Relaxed crystal structures

Mg2CoPd (Fm-3m), relaxed in r2SCAN:
{"group": "Fm-3m", "cell": {"a": 6.269}, "sites": [["Mg", "8c", 0.25, 0.25, 0.25], ["Co", "4a", 0, 0, 0], ["Pd", "4b", 0.5, 0.5, 0.5]]}

Mg7ZnCo8N8 (P-4m2), relaxed in r2SCAN:
{"group": "P-4m2", "cell": {"a": 6.984, "c": 6.002}, "sites": [["Zn", "1a", 0, 0, 0], ["Mg", "1b", 0.5, 0.5, 0], ["Mg", "1c", 0.5, 0.5, 0.5], ["Mg", "1d", 0, 0, 0.5], ["Mg", "2g", 0, 0.5, -0.0009], ["Mg", "2g", 0, 0.5, 0.4995], ["Co", "8l", 0.247, 0.2495, 0.2449], ["N", "4j", 0.2518, 0, 0.2542], ["N", "4k", 0.2493, 0.5, 0.2489]]}

Mg5Zn2NiTe8 (Imm2), relaxed in r2SCAN:
{"group": "Imm2", "cell": {"a": 8.867, "b": 9.05, "c": 12.553}, "sites": [["Mg", "2a", 0, 0, 0], ["Mg", "8e", 0.25, 0.2462, 0.2508], ["Zn", "2b", 0, 0.5, 0.4957], ["Zn", "2b", 0, 0.5, 0.9996], ["Ni", "2a", 0, 0, 0.5135], ["Te", "4c", 0.2408, 0, 0.387], ["Te", "4c", 0.2556, 0, 0.8744], ["Te", "4d", 0, 0.2542, 0.6132], ["Te", "4d", 0, 0.2571, 0.1195]]}

Mg8Co3Cu5Sb8 (R3m), relaxed in r2SCAN:
{"group": "R3m", "cell": {"a": 8.667, "c": 21.33}, "sites": [["Co", "9b", 0.5044, 0.4956, 0], ["Cu", "3a", 0, 0, 0.0001], ["Cu", "3a", 0, 0, 0.4987], ["Cu", "9b", 0.4994, 0.5006, 0.5013], ["Sb", "3a", 0, 0, 0.1264], ["Sb", "3a", 0, 0, 0.6275], ["Sb", "9b", 0.4999, 0.5001, 0.1229], ["Sb", "9b", 0.5034, 0.4966, 0.6274], ["Mg", "3a", 0, 0, 0.8766], ["Mg", "3a", 0, 0, 0.3722], ["Mg", "9b", 0.5009, 0.4991, 0.8769], ["Mg", "9b", 0.5021, 0.4979, 0.3761]]}

YMgCo2 (Pmma), relaxed in PBEsol:
{"group": "Pmma", "cell": {"a": 4.943, "b": 3.936, "c": 7.202}, "sites": [["Y", "2f", 0.25, 0.5, 0.2763], ["Mg", "2e", 0.25, 0, 0.6586], ["Co", "2f", 0.25, 0.5, 0.9238], ["Co", "2a", 0, 0, 0]]}

LuMgCo2 (Pmma), relaxed in r2SCAN:
{"group": "Pmma", "cell": {"a": 4.993, "b": 3.886, "c": 7.267}, "sites": [["Lu", "2f", 0.25, 0.5, 0.282], ["Mg", "2e", 0.25, 0, 0.6482], ["Co", "2f", 0.25, 0.5, 0.9198], ["Co", "2a", 0, 0, 0]]}

LaMgCo2 (Pmma), relaxed in PBEsol:
{"group": "Pmma", "cell": {"a": 5.038, "b": 4.057, "c": 7.327}, "sites": [["La", "2f", 0.25, 0.5, 0.2837], ["Mg", "2e", 0.25, 0, 0.6748], ["Co", "2f", 0.25, 0.5, 0.9383], ["Co", "2a", 0, 0, 0]]}

LaMgCo2 (Pmma), relaxed in r2SCAN:
{"group": "Pmma", "cell": {"a": 5.258, "b": 3.972, "c": 7.623}, "sites": [["La", "2f", 0.25, 0.5, 0.2943], ["Mg", "2e", 0.25, 0, 0.6771], ["Co", "2f", 0.25, 0.5, 0.9378], ["Co", "2a", 0, 0, 0]]}

Mg6Co5Zn (Imma), relaxed in PBEsol:
{"group": "Imma", "cell": {"a": 7.969, "b": 8.012, "c": 11.293}, "sites": [["Zn", "4b", 0, 0, 0.5], ["Co", "4d", 0.25, 0.25, 0.75], ["Co", "8h", 0, 0.6003, 0.2961], ["Co", "8i", 0.1566, 0.25, 0.5518], ["Mg", "16j", 0.1989, 0.4524, 0.1262], ["Mg", "4e", 0, 0.25, 0.3242], ["Mg", "4e", 0, 0.25, 0.9236]]}

Y4Mg4Co7Ir (Cmm2), relaxed in PBEsol:
{"group": "Cmm2", "cell": {"a": 9.938, "b": 7.995, "c": 7.214}, "sites": [["Ir", "2a", 0, 0, 0.91], ["Co", "2b", 0, 0.5, 0.9234], ["Co", "4d", 0.2499, 0, 0.0744], ["Co", "8f", 0.1272, 0.2566, -0.0009], ["Y", "2a", 0, 0, 0.2792], ["Y", "2b", 0, 0.5, 0.2749], ["Y", "4d", 0.2507, 0, 0.7182], ["Mg", "4e", 0, 0.2549, 0.6556], ["Mg", "4c", 0.25, 0.25, 0.3371]]}

YMgCo2 (P2/m), relaxed in r2SCAN:
{"group": "P2/m", "cell": {"a": 5.051, "b": 3.94, "c": 7.378, "beta": 91.11}, "sites": [["Y", "2n", 0.2424, 0.5, 0.2881], ["Mg", "2m", 0.2539, 0, 0.6558], ["Co", "2n", 0.2581, 0.5, 0.9258], ["Co", "1a", 0, 0, 0], ["Co", "1d", 0.5, 0, 0]]}
